Relaxed structures from a DFT study of P on N's site in YAl3N4 (Cm)

They can include metastable forms and reference structures, such as a clean host or a free molecule. Learned potentials proposed many of the starting structures, and made any amorphous part.

A periodic cell (Al27N35PY9), relaxed in r2SCAN:
72
Lattice="0 -9.8123 0 9.1326 0 5.0285 -8.6343 -4.9061 5.0669" pbc="T T T"
N -0.1 -8.14 1.293
N -0.033 -4.816 1.355
N 0.038 -1.674 1.395
Al 1.718 -4.909 2.036
Al 1.585 -7.925 2.078
Al 1.696 -1.833 2.187
Al -1.416 -11.456 2.523
Al -1.435 -8.167 2.532
Al -1.435 -4.878 2.525
N -1.284 -9.808 3.493
N -1.313 -6.523 3.509
N 4.851 -4.903 3.503
N 4.865 -1.699 3.506
N 4.997 -8.212 3.591
N -1.36 -3.264 3.559
N -4.656 -6.567 3.842
N -4.712 -3.216 3.835
N -4.688 -9.829 3.919
N 1.166 -8.113 3.929
N 1.199 -4.907 3.925
N 1.185 -11.49 4.012
Al -5.514 -4.905 4.133
Al -5.653 -11.43 4.397
Al -5.527 -8.189 4.416
Al 0.34 -9.794 4.464
Al 0.31 -6.518 4.509
Al 0.296 -3.297 4.52
Al 6.404 -4.806 4.61
Al 6.429 -1.673 4.558
Al 6.518 -8.261 4.69
Y 3.204 -8.189 4.837
Y 3.181 -4.928 4.937
Y 3.204 -1.615 4.95
Y -8.579 -11.369 5.063
Y -2.793 -9.859 5.084
Y -2.816 -6.516 5.106
Y -8.456 -4.927 5.114
Y -2.905 -13.113 5.164
N -6.296 -11.366 6.22
N 3.361 -6.594 6.245
N 3.36 -9.771 6.274
N 3.371 -3.27 6.26
N -2.362 -11.476 6.395
N -2.56 -8.196 6.387
N -2.343 -4.917 6.431
N 0.143 -9.771 6.474
N 0.139 -6.579 6.504
P -5.73 -4.866 6.532
N 5.993 -4.892 6.526
N 0.186 -3.295 6.498
N 6.021 -1.629 6.51
N -5.851 -8.236 6.579
N 6.016 -8.197 6.566
Al -0.639 -11.453 7.078
Al 5.027 -9.813 7.101
Al -0.844 -8.179 7.123
Al 5.046 -6.576 7.051
Al 5.042 -3.232 7.069
Al -0.678 -4.923 7.172
Al 1.891 -9.779 7.399
Al 1.893 -6.595 7.384
Al 1.901 -3.263 7.385
Al -3.994 -8.211 7.548
Al -3.565 -4.934 7.76
Al -3.158 -11.462 7.999
N 1.907 -11.434 8.321
N 1.963 -4.929 8.303
N 2.022 -8.182 8.425
N -1.453 -11.421 9.011
N -1.349 -8.177 9.021
N -1.3 -4.961 9.073
Y 0.554 -8.144 10.06

A periodic cell (Al27N35PY9, charge +2), relaxed in r2SCAN:
72
Lattice="0 -9.8123 0 9.1326 0 5.0285 -8.6343 -4.9061 5.0669" pbc="T T T"
Y 0.021 -9.814 0.108
N 0.109 -8.141 1.374
N 0.147 -4.908 1.399
N 0.109 -1.674 1.373
Al 1.859 -4.905 2.122
Al 1.761 -7.951 2.184
Al 1.76 -1.859 2.182
Al -1.349 -8.154 2.526
Al -1.364 -4.907 2.475
Al -1.349 -1.659 2.525
Al 5.304 -9.812 2.968
N 4.765 -4.906 3.425
N -1.223 -9.812 3.455
N -1.292 -6.509 3.512
N -1.292 -3.303 3.51
N 4.871 -8.104 3.562
N 4.873 -1.708 3.562
N -4.601 -9.809 3.947
N -4.652 -6.564 3.853
N -4.649 -3.243 3.854
N 1.214 -8.124 4.001
N 1.269 -4.904 3.992
N 1.213 -1.686 4
Al -5.578 -4.904 4.092
Al -5.5 -11.426 4.445
Al -5.501 -8.195 4.445
Al 0.375 -9.812 4.477
Al 0.344 -6.515 4.5
Al 6.366 -4.905 4.462
Al 0.344 -3.296 4.499
Al 6.415 -8.032 4.58
Al 6.416 -1.78 4.581
Y 3.21 -8.199 4.972
Y 3.234 -4.91 5.017
Y 3.209 -1.62 4.972
Y -8.569 -11.411 5.073
Y -2.695 -9.814 5.075
Y -8.569 -8.216 5.073
Y -2.829 -6.465 5.119
Y -2.823 -3.35 5.122
N 3.381 -9.817 6.349
N 3.384 -6.573 6.334
N -3.928 -4.905 6.303
N 3.385 -3.246 6.336
N -2.565 -11.509 6.386
N -2.566 -8.118 6.384
N 0.094 -9.812 6.5
N 6.09 -8.18 6.507
N 0.11 -6.572 6.493
P -5.663 -4.905 6.467
N 6.034 -4.905 6.465
N 0.11 -3.242 6.493
N 6.092 -1.631 6.508
N -5.807 -11.391 6.558
N -5.806 -8.231 6.558
Al -0.854 -11.438 7.133
Al 5.088 -9.812 7.11
Al -0.856 -8.186 7.132
Al 5.103 -6.57 7.063
Al 5.105 -3.241 7.066
Al 1.909 -12.965 7.41
Al 1.91 -6.661 7.41
Al -0.14 -4.908 7.357
Al -4.015 -11.446 7.534
Al 1.886 -9.813 7.454
Al -4.014 -8.179 7.533
N 1.744 -4.907 8.259
N 2.02 -11.423 8.46
N 2.021 -8.204 8.46
N -1.459 -4.906 8.825
N -1.338 -11.404 9.01
N -1.337 -8.219 9.01

A periodic cell (Al27N35PY9, charge +4), relaxed in r2SCAN:
72
Lattice="0 -9.8123 0 9.1326 0 5.0285 -8.6343 -4.9061 5.0669" pbc="T T T"
Y -0.044 -9.816 0.076
N 0.138 -8.162 1.371
N 0.169 -4.908 1.399
N 0.126 -1.653 1.37
Al 1.851 -4.908 2.156
Al 1.673 -7.878 2.275
Al 1.663 -1.932 2.277
Al -1.349 -8.176 2.519
Al -1.357 -4.902 2.46
Al -1.352 -1.647 2.528
Al 5.309 -9.817 3.034
N 4.76 -4.902 3.404
N -1.218 -9.813 3.462
N 4.855 -8.11 3.547
N -1.261 -6.523 3.491
N -1.276 -3.301 3.507
N 4.852 -1.704 3.564
N -4.613 -6.557 3.85
Al -5.583 -4.908 3.92
N -4.624 -3.251 3.856
N 1.219 -11.493 4.049
N -4.606 -9.81 3.953
N 1.231 -8.136 4.048
N 1.278 -4.906 4.007
Al -5.496 -11.437 4.399
Al -5.492 -8.181 4.397
Al 0.364 -9.813 4.515
Al 0.353 -6.512 4.526
Al 6.367 -4.904 4.45
Al 0.341 -3.305 4.529
Al 6.407 -8.015 4.572
Al 6.406 -1.798 4.583
Y 3.235 -8.184 5.018
Y 3.257 -4.907 5.025
Y 3.222 -1.635 5.019
Y -8.571 -11.413 5.062
Y -2.703 -9.804 5.081
Y -8.571 -8.213 5.059
Y -2.773 -6.444 5.09
Y -2.791 -3.35 5.107
P -5.558 -4.939 6.301
N -2.571 -11.519 6.371
N 3.385 -9.816 6.365
N -2.575 -8.083 6.368
N 3.391 -6.549 6.375
N -3.941 -4.918 6.355
N 3.388 -3.269 6.379
N 0.081 -9.808 6.504
N 6.1 -8.185 6.493
N 0.09 -6.568 6.484
N 6.05 -4.904 6.457
N 0.089 -3.244 6.49
N 6.103 -1.63 6.504
N -5.804 -11.457 6.571
N -5.809 -8.156 6.571
Al -0.862 -11.433 7.129
Al 5.095 -9.814 7.114
Al -0.866 -8.185 7.128
Al 5.134 -6.569 7.055
Al 5.131 -3.242 7.062
Al -0.159 -4.907 7.346
Al 1.873 -12.958 7.4
Al 1.874 -6.667 7.396
Al -4.002 -11.446 7.536
Al 1.875 -9.811 7.454
Al -4.003 -8.166 7.538
N 1.71 -4.908 8.251
N 2.009 -11.425 8.454
N 2.014 -8.198 8.453
N -1.485 -4.908 8.811
N -1.342 -11.404 9.002
N -1.342 -8.217 9.001

A periodic cell (Al27N35PY9, charge -2), relaxed in r2SCAN:
72
Lattice="0 -9.8123 0 9.1326 0 5.0285 -8.6343 -4.9061 5.0669" pbc="T T T"
N -0.097 -8.14 1.312
N -0.04 -4.788 1.372
N 0.024 -1.708 1.413
Al 1.59 -7.921 2.099
Al 1.719 -4.823 2.12
Al 1.692 -1.946 2.252
Al -1.486 -8.17 2.524
Al -1.416 -11.465 2.562
Al -1.427 -4.883 2.578
N 2.87 -3.372 2.71
Al 4.755 -3.302 2.704
N -1.366 -9.786 3.511
N -1.418 -6.563 3.541
N 5.06 -8.203 3.576
N 5.013 -4.944 3.605
N -1.426 -3.267 3.602
N 5.016 -1.632 3.582
N -4.669 -6.519 3.679
N -4.696 -9.843 3.789
N -4.746 -3.207 3.794
N 1.14 -8.119 3.939
N 1.027 -11.445 4.05
N 1.009 -4.97 3.985
Al -5.527 -4.912 4.058
Al -5.624 -8.157 4.184
Al -5.66 -11.393 4.345
Al 0.267 -9.784 4.476
Al 0.215 -6.554 4.536
Al 0.229 -3.303 4.548
Al 6.536 -1.659 4.611
Al 6.584 -8.266 4.673
Y 3.122 -4.862 4.737
Al 6.515 -4.805 4.668
Y 3.226 -8.201 4.791
Y 3.152 -1.687 4.754
Y -8.427 -8.146 4.996
Y -8.525 -11.356 5.088
Y -2.893 -9.831 5.108
Y -2.96 -6.539 5.137
Y -8.383 -4.947 5.15
Y -2.971 -13.099 5.185
N 3.362 -9.845 6.147
N 3.357 -6.54 6.108
N -6.275 -11.329 6.245
N 3.369 -3.278 6.189
N -2.363 -11.46 6.386
N 0.101 -9.779 6.449
N -2.575 -8.193 6.442
N -2.335 -4.919 6.404
N 6.007 -8.198 6.501
N 0.095 -6.573 6.488
P -5.705 -4.914 6.544
N 6.047 -4.877 6.536
N 0.178 -3.293 6.511
N 6.064 -1.639 6.514
Al 5.039 -6.53 6.936
Al 5.018 -9.853 7.008
Al 5.04 -3.229 7.019
Al -0.627 -11.451 7.063
Al -0.827 -8.176 7.141
Al 1.881 -6.565 7.246
Al -0.668 -4.924 7.162
Al 1.88 -9.807 7.266
Al 1.916 -3.26 7.342
Al -3.488 -4.931 7.791
Al -3.077 -11.453 8.031
N 1.949 -8.181 8.144
N 1.9 -11.424 8.287
N 1.943 -4.931 8.261
N -1.365 -11.449 9.003
N -1.273 -8.171 9.035
N -1.215 -4.943 9.076

A periodic cell (Al27N35PY9, charge -4), relaxed in r2SCAN:
72
Lattice="0 -9.8123 0 9.1326 0 5.0285 -8.6343 -4.9061 5.0669" pbc="T T T"
N 0.089 -8.05 1.434
N 0.012 -4.755 1.397
N 0.043 -1.675 1.425
Al 1.776 -4.827 2.113
Al 1.86 -7.683 2.214
Al 1.7 -1.922 2.277
Al -1.424 -11.455 2.549
Al -1.394 -8.146 2.548
Al -1.395 -4.876 2.578
N 2.874 -3.363 2.706
Al 4.772 -3.324 2.725
Al 4.765 -6.635 2.806
N -1.379 -9.802 3.513
N 5.096 -8.294 3.641
N -4.666 -6.497 3.639
N -1.434 -6.537 3.575
N 5.021 -4.952 3.598
N -1.421 -3.239 3.596
N 5.048 -1.663 3.591
N -4.647 -9.806 3.709
N -4.7 -3.202 3.751
Al -5.51 -4.889 4.021
N 0.961 -4.948 4.023
N 1.04 -11.446 4.078
N 1.048 -8.158 4.057
Al -5.594 -8.149 4.131
Al -5.622 -11.357 4.202
Al 0.236 -9.802 4.518
Al 6.619 -8.202 4.626
Al 0.198 -6.557 4.58
Al 6.542 -4.92 4.589
Al 0.215 -3.287 4.577
Al 6.58 -1.666 4.604
Y 3.099 -4.932 4.689
Y 3.176 -8.174 4.759
Y 3.18 -1.723 4.76
Y -8.406 -8.12 4.999
Y -8.409 -11.338 5.104
Y -2.917 -9.855 5.118
Y -8.32 -14.676 5.233
Y -2.962 -13.147 5.182
Y -3.009 -6.561 5.152
N -6.221 -11.156 5.993
N 3.361 -9.871 6.13
N 3.37 -6.551 6.134
N 3.359 -3.321 6.178
N -2.577 -8.207 6.441
N -2.325 -4.964 6.425
N -2.608 -11.505 6.477
N 0.002 -9.839 6.483
N 6.089 -8.181 6.495
N 0.098 -6.583 6.536
P -5.663 -4.89 6.533
N 6.085 -4.888 6.505
N 0.09 -3.275 6.536
N 6.075 -1.646 6.487
Al 5.048 -9.819 6.946
Al 5.078 -6.532 6.911
Al 5.053 -3.258 6.97
Al -0.851 -11.475 7.183
Al 1.841 -9.847 7.224
Al -0.839 -8.195 7.153
Al -0.667 -4.938 7.207
Al 1.893 -6.57 7.263
Al 1.872 -3.259 7.305
Al -3.491 -4.959 7.806
N 1.946 -8.218 8.131
N 1.929 -11.445 8.214
N 1.938 -4.92 8.273
N -1.25 -8.202 9.041
N -1.24 -11.464 9.072
N -1.144 -4.948 9.116

A periodic cell (Al27N35PY9, charge -3, atomic moments summing to 0.5 μB), relaxed in r2SCAN:
72
Lattice="0 -9.8123 0 9.1326 0 5.0285 -8.6343 -4.9061 5.0669" pbc="T T T"
N -0.044 -8.102 1.356
N -0.041 -4.778 1.371
N 0.026 -1.699 1.434
Al 1.727 -4.851 2.113
Al 1.676 -7.795 2.154
Al 1.692 -1.942 2.273
Al -1.434 -11.467 2.566
Al -1.452 -8.169 2.552
Al -1.417 -4.88 2.592
N 2.869 -3.382 2.695
Al 4.763 -3.3 2.707
N -1.395 -9.805 3.527
N 5.109 -8.261 3.618
N -1.436 -6.554 3.562
N 5.052 -4.903 3.623
N -1.443 -3.258 3.615
N 5.033 -1.645 3.587
N -4.696 -9.83 3.739
N -4.664 -6.501 3.656
N -4.739 -3.201 3.773
N 1.055 -8.153 3.982
N 0.964 -4.959 3.988
Al -5.523 -4.9 4.041
N 1.029 -11.453 4.07
Al -5.604 -8.143 4.157
Al -5.671 -11.377 4.259
Al 0.24 -9.799 4.497
Al 0.198 -6.56 4.554
Al 0.213 -3.3 4.562
Al 6.562 -1.661 4.61
Al 6.614 -8.275 4.684
Y 3.195 -8.18 4.726
Y 3.111 -4.906 4.679
Al 6.546 -4.807 4.669
Y 3.164 -1.711 4.767
Y -8.4 -8.129 5.004
Y -8.5 -11.352 5.08
Y -2.935 -9.835 5.119
Y -2.984 -6.546 5.145
Y -2.992 -13.111 5.204
Y -8.336 -4.921 5.201
N -6.305 -11.256 6.075
N 3.36 -9.845 6.116
N 3.364 -6.552 6.109
N 3.365 -3.316 6.177
N -2.415 -11.468 6.416
N -2.568 -8.196 6.441
N -2.331 -4.935 6.416
N 0.072 -9.795 6.463
N 6.045 -8.195 6.512
N 0.099 -6.575 6.506
N 6.066 -4.878 6.535
N 0.147 -3.297 6.52
N 6.062 -1.645 6.498
P -5.69 -4.887 6.562
Al 5.053 -6.531 6.919
Al 5.02 -9.836 6.971
Al 5.038 -3.245 6.999
Al -0.671 -11.459 7.096
Al -0.823 -8.181 7.144
Al 1.873 -9.809 7.233
Al 1.893 -6.569 7.247
Al -0.665 -4.934 7.184
Al 1.902 -3.275 7.316
Al -3.491 -4.947 7.799
Al -3.171 -11.469 8.062
N 1.954 -8.194 8.143
N 1.881 -11.433 8.226
N 1.94 -4.933 8.269
N -1.372 -11.453 9.014
N -1.239 -8.166 9.04
N -1.163 -4.956 9.102

A periodic cell (Al27N35PY9, charge -1, atomic moments summing to 0.5 μB), relaxed in r2SCAN:
72
Lattice="0 -9.8123 0 9.1326 0 5.0285 -8.6343 -4.9061 5.0669" pbc="T T T"
N -0.095 -8.152 1.305
N -0.019 -4.795 1.369
N 0.051 -1.72 1.415
Al 1.59 -7.933 2.094
Al 1.687 -4.892 2.175
Al 1.663 -1.899 2.324
Al -1.475 -8.172 2.518
N 2.823 -3.384 2.485
Al -1.408 -11.472 2.551
Al -1.418 -4.879 2.564
Al 4.71 -3.302 2.656
N -1.347 -9.795 3.498
N -1.393 -6.559 3.525
N 5.037 -8.204 3.575
N 4.994 -4.924 3.59
N -1.406 -3.268 3.597
N 4.993 -1.655 3.572
N -4.654 -6.525 3.69
N -4.746 -13.017 3.804
N -4.69 -9.832 3.805
N 1.146 -8.125 3.939
Al -5.557 -8.158 4.03
N 1.03 -4.969 4.012
N 1.049 -11.448 4.096
Al -5.525 -4.909 4.072
Al -5.664 -11.398 4.362
Al 0.271 -9.779 4.487
Al 0.226 -6.56 4.54
Al 0.232 -3.305 4.572
Al 6.523 -1.669 4.602
Al 6.567 -8.263 4.669
Al 6.505 -4.801 4.655
Y 3.219 -8.188 4.805
Y 3.134 -4.85 4.758
Y 3.173 -1.671 4.803
Y -8.412 -8.152 4.995
Y -8.539 -11.369 5.087
Y -2.862 -9.833 5.106
Y -2.92 -6.529 5.128
Y -8.409 -4.955 5.142
Y -2.96 -13.1 5.184
N 3.359 -6.521 6.122
N -6.288 -11.336 6.244
N 3.364 -9.833 6.173
N 3.372 -3.272 6.206
N -2.368 -11.462 6.391
N -2.584 -8.188 6.434
N -2.339 -4.916 6.41
N 0.092 -9.772 6.46
N 6.003 -8.195 6.508
N 0.089 -6.576 6.495
P -5.721 -4.921 6.536
N 6.047 -4.872 6.532
N 0.174 -3.293 6.527
N 6.062 -1.641 6.514
Al 5.054 -6.518 6.932
Al 5.036 -9.854 7.007
Al 5.045 -3.231 7.032
Al -0.639 -11.453 7.077
Al -0.842 -8.172 7.143
Al 1.869 -6.545 7.247
Al -0.677 -4.921 7.17
Al 1.864 -9.813 7.272
Al 1.912 -3.255 7.354
Al -3.499 -4.937 7.791
Al -3.095 -11.45 8.029
N 1.964 -8.174 8.156
N 1.901 -11.417 8.297
N 1.947 -4.929 8.272
N -1.381 -11.442 9.011
N -1.247 -8.171 9.05
N -1.241 -4.949 9.075

A periodic cell (Al27N35PY9, charge +1, atomic moments summing to 0.6 μB), relaxed in r2SCAN:
72
Lattice="0 -9.8123 0 9.1326 0 5.0285 -8.6343 -4.9061 5.0669" pbc="T T T"
N 0.082 -8.139 1.335
N 0.077 -1.668 1.336
N 0.125 -4.902 1.384
Al 1.832 -4.901 2.12
Al 1.706 -7.92 2.187
Al 1.703 -1.882 2.187
Al -1.37 -8.164 2.491
Al -1.371 -4.902 2.478
Al -1.374 -1.641 2.492
N -1.219 -9.808 3.437
N 4.731 -4.901 3.446
N 4.843 -8.123 3.501
N -1.27 -6.534 3.482
N -1.274 -3.272 3.486
N 4.845 -1.684 3.502
N 7.154 -9.809 3.94
N -4.659 -6.557 3.866
N -4.66 -3.24 3.866
N -4.627 -9.805 3.951
N 1.213 -8.124 4.005
N 1.242 -4.901 3.989
N 1.208 -1.68 4.004
Al -5.534 -4.9 4.134
Al -5.525 -11.428 4.441
Al -5.524 -8.183 4.442
Al 0.369 -9.808 4.48
Al 0.338 -6.518 4.529
Al 6.339 -4.901 4.472
Al 0.335 -3.287 4.53
Al 6.392 -8.085 4.576
Al 6.395 -1.721 4.576
Y -8.6 -11.399 5.049
Y -8.598 -8.219 5.049
Y 3.213 -8.188 4.972
Y 3.199 -4.904 5.03
Y 3.207 -1.617 4.969
Y -8.619 -14.713 5.068
Y -2.799 -13.102 5.079
Y -2.705 -9.809 5.056
Y -2.795 -6.519 5.076
N 3.36 -9.81 6.34
N 3.362 -6.571 6.331
N 3.361 -3.234 6.332
N -2.568 -11.455 6.394
N -2.568 -8.164 6.393
N -2.385 -4.905 6.391
N 0.092 -9.808 6.504
N 6.046 -8.174 6.518
N 0.125 -6.565 6.522
P -5.803 -4.902 6.506
N 6.016 -4.901 6.482
N 0.127 -3.238 6.523
N 6.043 -1.63 6.518
N -5.833 -11.383 6.558
N -5.834 -8.23 6.556
Al -0.86 -11.441 7.137
Al 5.056 -9.807 7.113
Al -0.861 -8.176 7.136
Al 5.071 -6.561 7.069
Al -0.695 -4.902 7.125
Al 5.07 -3.241 7.073
Al 1.871 -6.587 7.429
Al 1.871 -3.217 7.431
Al -4.019 -11.43 7.531
Al 1.874 -9.808 7.451
Al -4.019 -8.186 7.529
Al -3.336 -4.904 7.914
N 1.904 -4.903 8.345
N 2.005 -11.427 8.454
N 2.005 -8.188 8.454
N -1.38 -11.413 9.02
N -1.377 -8.204 9.02

A periodic cell (Al27N35PY9, charge +3, atomic moments summing to 0.6 μB), relaxed in r2SCAN:
72
Lattice="0 -9.8123 0 9.1326 0 5.0285 -8.6343 -4.9061 5.0669" pbc="T T T"
Y -0.019 -9.818 0.085
N 0.131 -8.158 1.365
N 0.161 -4.909 1.392
N 0.127 -1.663 1.365
Al 1.859 -4.909 2.131
Al 1.719 -7.913 2.227
Al 1.716 -1.902 2.226
Al -1.342 -8.164 2.516
Al -1.356 -4.908 2.462
Al -1.343 -1.654 2.519
Al 5.304 -9.814 3.004
N 4.77 -4.906 3.41
N -1.217 -9.814 3.452
N -1.278 -6.519 3.5
N -1.28 -3.302 3.502
N 4.862 -8.107 3.552
N 4.862 -1.708 3.557
N -4.63 -6.561 3.848
N -4.631 -3.249 3.849
N -4.599 -9.811 3.949
N 1.23 -8.133 4.019
Al -5.579 -4.907 3.999
N 1.276 -4.907 3.994
N 1.225 -1.683 4.018
Al -5.494 -11.434 4.419
Al -5.493 -8.189 4.421
Al 0.374 -9.814 4.489
Al 0.352 -6.517 4.504
Al 6.372 -4.907 4.452
Al 0.349 -3.301 4.506
Al 6.41 -8.02 4.573
Al 6.411 -1.794 4.576
Y 3.227 -8.194 4.993
Y 3.251 -4.91 5.013
Y 3.221 -1.628 4.995
Y -8.565 -11.412 5.065
Y -2.695 -9.81 5.076
Y -8.564 -8.218 5.062
Y -2.801 -6.455 5.1
Y -2.804 -3.355 5.107
N 3.39 -6.563 6.349
N -3.95 -4.911 6.33
N -2.563 -11.519 6.371
N 3.387 -9.818 6.353
N -2.566 -8.101 6.371
P -5.615 -4.91 6.376
N 3.39 -3.26 6.35
N 0.092 -9.813 6.493
N 6.099 -8.185 6.497
N 0.103 -6.571 6.481
N 6.046 -4.906 6.457
N 0.102 -3.247 6.484
N 6.103 -1.631 6.501
N -5.801 -11.423 6.56
N -5.804 -8.202 6.561
Al -0.853 -11.438 7.126
Al 5.094 -9.815 7.11
Al -0.855 -8.188 7.126
Al 5.121 -6.57 7.055
Al 5.12 -3.244 7.058
Al -0.147 -4.91 7.347
Al 1.896 -12.962 7.399
Al 1.896 -6.666 7.398
Al -4.003 -11.446 7.53
Al 1.886 -9.814 7.451
Al -4.005 -8.176 7.531
N 1.728 -4.908 8.251
N 2.02 -11.426 8.453
N 2.023 -8.202 8.451
N -1.475 -4.908 8.811
N -1.335 -11.406 9
N -1.335 -8.219 9

A periodic cell (Al27N35PY9), relaxed in r2SCAN:
72
Lattice="0 -9.8123 0 9.1326 0 5.0285 -8.6343 -4.9061 5.0669" pbc="T T T"
Y 0.075 -9.814 0.075
N 0.142 -8.138 1.347
N 0.163 -4.908 1.317
N 0.142 -1.676 1.347
Al 1.82 -8.14 2.103
Al 1.853 -4.907 2.077
Al 1.82 -1.673 2.103
Al -1.331 -8.18 2.437
Al -1.33 -1.632 2.437
Al 4.335 -9.812 2.508
Al -1.292 -4.907 2.461
N -1.214 -9.812 3.428
N -1.165 -6.552 3.409
N 4.714 -4.908 3.408
N -1.164 -3.261 3.408
N 4.666 -8.186 3.483
N 4.663 -1.629 3.48
N -4.752 -6.547 3.909
N 1.272 -4.906 3.942
N -4.753 -3.265 3.911
N -4.597 -9.812 4.013
N 1.28 -8.181 3.954
N 1.28 -1.63 3.953
Al 6.327 -8.202 4.45
Al 6.317 -4.906 4.428
Al 6.324 -1.61 4.448
Al -5.549 -11.418 4.506
Al 0.399 -9.812 4.457
Al -5.55 -8.207 4.505
Al 0.405 -6.543 4.485
Al -5.545 -4.907 4.47
Al 0.405 -3.269 4.484
Y -2.789 -12.885 4.82
Y -2.789 -6.752 4.816
Y 3.202 -4.906 4.998
Y 3.178 -11.437 5.08
Y -2.659 -9.816 5.107
Y 3.177 -8.186 5.08
N -2.551 -11.473 6.409
N 3.364 -9.811 6.437
N -2.553 -8.158 6.409
N 3.384 -6.522 6.351
P -2.472 -4.906 6.368
N 3.387 -3.291 6.352
N -5.81 -11.452 6.536
N 0.1 -9.812 6.502
N -5.81 -8.174 6.536
N 6.031 -8.175 6.519
N 0.262 -6.594 6.53
N -5.94 -4.906 6.523
N 6.053 -4.905 6.5
N 0.263 -3.219 6.53
N 6.032 -1.634 6.519
Al -0.841 -11.482 7.129
Al -0.843 -8.143 7.129
Al 5.063 -6.53 7.072
Al 5.065 -3.28 7.074
Al 5.072 -9.81 7.157
Al -0.425 -4.905 7.249
Al -4.03 -11.472 7.521
Al 1.856 -9.812 7.505
Al -4.032 -8.157 7.521
Al 1.969 -6.581 7.518
Al 1.971 -3.232 7.519
N 1.933 -4.907 8.443
N 2.002 -11.422 8.501
N 2.001 -8.203 8.501
N -1.448 -11.46 8.995
N -1.45 -8.161 8.995
N -1.334 -4.904 9.068
Y 0.473 -11.447 10.073
Y 0.472 -8.18 10.072

A periodic cell (Al27N35PY9, charge +2), relaxed in r2SCAN:
72
Lattice="0 -9.8123 0 9.1326 0 5.0285 -8.6343 -4.9061 5.0669" pbc="T T T"
Y 0.043 -0.023 0.034
Y -0.046 -3.191 0.075
N 0.2 -8.142 1.263
N 0.156 -4.878 1.322
N 0.066 -1.584 1.467
Al 1.844 -8.143 2.077
Al 1.84 -4.887 2.081
Al 1.771 -1.604 2.164
Al -1.197 -8.171 2.375
Al -1.323 -4.884 2.43
Al 4.352 -0.094 2.526
Al -1.423 -11.39 2.556
N 4.84 -4.884 3.181
N 4.722 -8.257 3.393
N -1.136 -6.512 3.369
N -1.266 -3.261 3.481
N -1.339 -9.689 3.567
N 4.608 -1.658 3.597
N -4.83 -6.493 3.799
N 1.249 -8.165 3.931
N -4.588 -13.065 4.001
N 1.238 -11.401 4.027
N 1.304 -4.859 3.953
N -4.491 -9.678 4.116
Y -2.91 -7.317 4.233
Al 6.352 -8.196 4.432
Al 6.375 -4.88 4.373
Al -5.445 -11.407 4.52
Al 0.352 -9.765 4.485
Al -5.628 -8.16 4.529
Al 0.414 -6.498 4.492
Al -5.542 -4.872 4.48
Al 0.386 -3.252 4.479
Al 6.301 -1.604 4.529
Y 3.299 -4.805 4.888
Y 3.178 -8.168 5.002
Y -2.691 -3.635 5.073
Y 3.132 -11.375 5.207
Y -2.612 -9.859 5.438
N 3.354 -6.451 6.206
N -2.545 -11.72 6.343
P -2.547 -5.892 6.311
N -2.527 -7.656 6.443
N 6.042 -4.85 6.425
N 3.394 -3.297 6.392
N -5.805 -11.434 6.536
N -0.027 -9.796 6.527
N 3.372 -9.685 6.489
N -5.85 -8.109 6.545
N 0.322 -6.58 6.542
N -5.909 -4.899 6.54
N 0.15 -3.304 6.526
N 6.005 -11.382 6.556
N 6.062 -8.101 6.567
Al 5.012 -6.419 6.939
Al -0.852 -11.564 7.144
Al 5.09 -3.233 7.14
Al 5.092 -9.735 7.211
Al -0.73 -8.054 7.203
Al -0.528 -4.989 7.228
Al -4.045 -11.54 7.456
Al 1.857 -9.761 7.54
Al -4.117 -8.056 7.518
Al 2.04 -6.521 7.511
Al 1.939 -3.262 7.512
N 2.08 -11.409 8.464
N 1.938 -8.155 8.527
N 1.97 -4.875 8.475
N -1.422 -11.464 8.983
N -1.423 -8.12 9.002
N -1.379 -4.911 9.015
Y 0.535 -11.401 10.041

A periodic cell (Al27N35PY9, charge +4), relaxed in r2SCAN:
72
Lattice="0 -9.8123 0 9.1326 0 5.0285 -8.6343 -4.9061 5.0669" pbc="T T T"
Y 0.036 -6.506 0.039
Y 0.039 -3.313 0.036
N 0.113 -8.147 1.378
N 0.182 -4.91 1.427
N 0.111 -1.674 1.374
Al 1.814 -8.128 2.127
Al 1.881 -4.908 2.134
Al 1.812 -1.687 2.123
Al -1.308 -11.428 2.525
Al -1.311 -8.198 2.526
Al -1.276 -4.907 2.535
N -1.142 -9.814 3.493
N 4.874 -8.17 3.487
N -1.303 -6.551 3.516
N 4.707 -4.906 3.483
N -1.299 -3.264 3.516
N 4.878 -1.634 3.478
N -4.659 -9.814 3.984
N 1.381 -8.162 3.995
N 1.268 -4.906 4.004
N 1.38 -1.648 3.99
N -4.786 -6.243 4.208
N -4.807 -3.577 4.223
Al 0.396 -6.578 4.449
Al 0.397 -3.232 4.449
Al 0.471 -9.812 4.52
Al 6.358 -4.907 4.452
Al -5.546 -11.468 4.575
Al -5.544 -8.161 4.571
Al 6.454 -8.098 4.58
Al 6.459 -1.708 4.571
Y -2.698 -9.812 5.029
Y 3.19 -4.905 5.05
Y 3.343 -8.107 5.079
Y -8.414 -4.909 5.137
Y 3.339 -1.706 5.07
Y -2.549 -6.388 5.345
Y -2.565 -3.419 5.327
P -4.841 -4.908 5.374
N 3.375 -9.816 6.332
N -6.149 -4.913 6.349
N 0.06 -12.971 6.424
N -2.574 -11.45 6.402
N -2.575 -8.178 6.404
N 0.051 -6.646 6.427
N 0.134 -9.811 6.537
N 6.126 -4.908 6.528
N 6.066 -1.617 6.546
N -5.798 -11.461 6.571
N -5.799 -8.166 6.569
N 6.06 -8.191 6.553
N 3.476 -6.406 6.638
N 3.484 -3.404 6.637
Al 5.316 -6.552 7.103
Al 5.327 -3.26 7.067
Al -0.866 -11.376 7.152
Al 5.055 -9.813 7.159
Al -0.865 -8.25 7.154
Al -0.413 -4.899 7.255
Al 1.723 -12.912 7.397
Al 1.72 -6.706 7.398
Al -4.027 -11.45 7.538
Al 1.905 -9.813 7.497
Al -4.028 -8.175 7.537
Al -3.129 -4.898 7.897
Al 3.446 -4.899 8.003
N 1.569 -4.902 8.056
N 2.031 -11.443 8.494
N 2.032 -8.18 8.489
N -1.37 -11.409 9.029
N -1.371 -8.215 9.03
N -1.406 -4.903 9.024
